Relaxed surfaces of Ni2SnSb (P-6m2)

Miller indices refer to the conventional cell with roughly a = 4.0 Å, c = 5.1 Å. A slab's termination, or an adsorbate's site, needn't be the most stable one. Unless it was free, the lattice is the bulk crystal's, which may come from another functional.

A (11-22) slab with C added as an adsorbate (1 C, 12 Ni, 6 Sb and 6 Sn atoms), relaxed in RPBE with the first 13 atoms held:
25
Lattice="6.5331 0 0 0 6.9532 0 0 0 23.7637" pbc="T T F"
Sb 2.052 2.385 6.451
Sn 4.993 1.315 6.721
Ni 2.968 6.917 7.546
Ni 6.288 3.323 7.605
Ni 0.74 1.04 8.107
Sn 4.028 4.479 8.132
Sb 0.826 5.526 8.05
Ni 1.865 3.29 9.009
Ni 5.094 6.825 8.984
Sn 2.877 1.033 9.935
Sb 6.032 2.235 9.966
Ni 0.592 6.816 10.506
Ni 3.841 3.339 10.758
Sn 1.534 4.487 11.324
Sb 4.952 5.673 11.263
Ni 5.839 3.358 12.315
Ni 2.537 6.775 12.28
Sn 0.388 0.95 13.113
Ni 3.608 4.565 13.192
Sb 3.678 2.054 13.25
Ni 1.457 3.261 13.675
Ni 4.667 6.742 13.687
C 2.879 6.139 13.998
Sn 6.058 4.76 14.589
Sb 2.498 4.792 15.591

A (11-22) slab with C added as an adsorbate (1 C, 12 Ni, 6 Sb and 6 Sn atoms), relaxed in RPBE with the first 13 atoms held:
25
Lattice="6.5331 0 0 0 6.9532 0 0 0 23.7637" pbc="T T F"
Sb 2.052 2.385 6.451
Sn 4.993 1.315 6.721
Ni 2.968 6.917 7.546
Ni 6.288 3.323 7.605
Ni 0.74 1.04 8.107
Sn 4.028 4.479 8.132
Sb 0.826 5.526 8.05
Ni 1.865 3.29 9.009
Ni 5.094 6.825 8.984
Sn 2.877 1.033 9.935
Sb 6.032 2.235 9.966
Ni 0.592 6.816 10.506
Ni 3.841 3.339 10.758
Sn 1.545 4.512 11.302
Sb 4.913 5.684 11.341
Ni 5.851 3.407 12.313
Ni 2.591 6.731 12.285
Sb 3.714 2.05 13.024
Sn 0.381 0.963 13.08
Ni 3.569 4.537 13.403
Ni 1.431 3.312 13.699
Ni 4.703 6.766 13.721
C 2.103 4.785 14.49
Sn 6.017 4.765 14.687
Sb 2.519 6.747 15.127

A (11-22) slab (12 Ni, 6 Sb and 6 Sn atoms), relaxed in RPBE with the first 13 atoms held:
24
Lattice="6.5331 0 0 0 6.9532 0 0 0 23.7637" pbc="T T F"
Sb 2.052 2.385 6.451
Sn 4.993 1.315 6.721
Ni 2.968 6.917 7.546
Ni 6.288 3.323 7.605
Ni 0.74 1.04 8.107
Sn 4.028 4.479 8.132
Sb 0.826 5.526 8.05
Ni 1.865 3.29 9.009
Ni 5.094 6.825 8.984
Sn 2.877 1.033 9.935
Sb 6.032 2.235 9.966
Ni 0.592 6.816 10.506
Ni 3.841 3.339 10.758
Sn 1.558 4.508 11.326
Sb 4.928 5.711 11.293
Ni 5.875 3.353 12.278
Ni 2.563 6.76 12.263
Sn 0.398 1.005 13.119
Sb 3.605 2.05 13.201
Ni 3.701 4.516 13.171
Ni 1.466 3.447 13.714
Ni 4.676 6.802 13.655
Sn 5.977 4.796 14.542
Sb 2.38 5.863 14.82

A (11-22) slab with CH3 added as an adsorbate (1 C, 3 H, 12 Ni, 6 Sb and 6 Sn atoms), relaxed in RPBE with the first 13 atoms held:
28
Lattice="6.5331 0 0 0 6.9532 0 0 0 23.7637" pbc="T T F"
Sb 2.052 2.385 6.451
Sn 4.993 1.315 6.721
Ni 2.968 6.917 7.546
Ni 6.288 3.323 7.605
Ni 0.74 1.04 8.107
Sn 4.028 4.479 8.132
Sb 0.826 5.526 8.05
Ni 1.865 3.29 9.009
Ni 5.094 6.825 8.984
Sn 2.877 1.033 9.935
Sb 6.032 2.235 9.966
Ni 0.592 6.816 10.506
Ni 3.841 3.339 10.758
Sn 1.553 4.506 11.311
Sb 4.911 5.71 11.271
Ni 5.871 3.324 12.316
Ni 2.566 6.752 12.255
Sn 0.405 0.99 13.132
Ni 3.708 4.505 13.148
Sb 3.621 2.03 13.176
Ni 1.481 3.435 13.678
Ni 4.692 6.76 13.667
Sn 5.933 4.7 14.648
Sb 2.337 5.828 14.781
C 5.61 4.073 16.748
H 4.755 3.388 16.779
H 6.511 3.572 17.118
H 5.397 4.964 17.352

A (11-22) slab with CH3 added as an adsorbate (1 C, 3 H, 12 Ni, 6 Sb and 6 Sn atoms), relaxed in RPBE with the first 13 atoms held:
28
Lattice="6.5331 0 0 0 6.9532 0 0 0 23.7637" pbc="T T F"
Sb 2.052 2.385 6.451
Sn 4.993 1.315 6.721
Ni 2.968 6.917 7.546
Ni 6.288 3.323 7.605
Ni 0.74 1.04 8.107
Sn 4.028 4.479 8.132
Sb 0.826 5.526 8.05
Ni 1.865 3.29 9.009
Ni 5.094 6.825 8.984
Sn 2.877 1.033 9.935
Sb 6.032 2.235 9.966
Ni 0.592 6.816 10.506
Ni 3.841 3.339 10.758
Sb 4.924 5.718 11.285
Sn 1.554 4.489 11.408
Ni 2.554 6.807 12.248
Ni 5.883 3.36 12.28
Sn 0.393 0.997 13.138
Ni 3.652 4.532 13.123
Sb 3.625 2.073 13.173
Ni 4.652 6.823 13.64
Ni 1.442 3.301 14.004
Sn 5.967 4.844 14.482
Sb 2.387 5.906 14.787
C 1.53 2.53 15.875
H 2.317 1.771 15.977
H 0.571 2.089 16.181
H 1.767 3.368 16.544
